Relaxed crystal structures

KMgAs (P63/mmc), relaxed in PBE:
{"group": "P6_3/mmc", "cell": {"a": 4.509, "c": 10.329}, "sites": [["K", "2a", 0, 0, 0], ["Mg", "2c", "1/3", "2/3", 0.25], ["As", "2d", "1/3", "2/3", 0.75]]}

K2PtAs2 (Cmmm), relaxed in PBE:
{"group": "Cmmm", "cell": {"a": 5.802, "b": 11.925, "c": 4.162}, "sites": [["K", "4i", 0, 0.3425, 0], ["Pt", "2a", 0, 0, 0], ["As", "4j", 0, 0.1142, 0.5]]}

K2PtAs2 (Cmcm), relaxed in PBE:
{"group": "Cmcm", "cell": {"a": 10.464, "b": 7.709, "c": 7.082}, "sites": [["K", "8g", 0.1995, 0.5627, 0.25], ["Pt", "4c", 0, -0.05, 0.25], ["As", "8f", 0, 0.2207, 0.047]]}
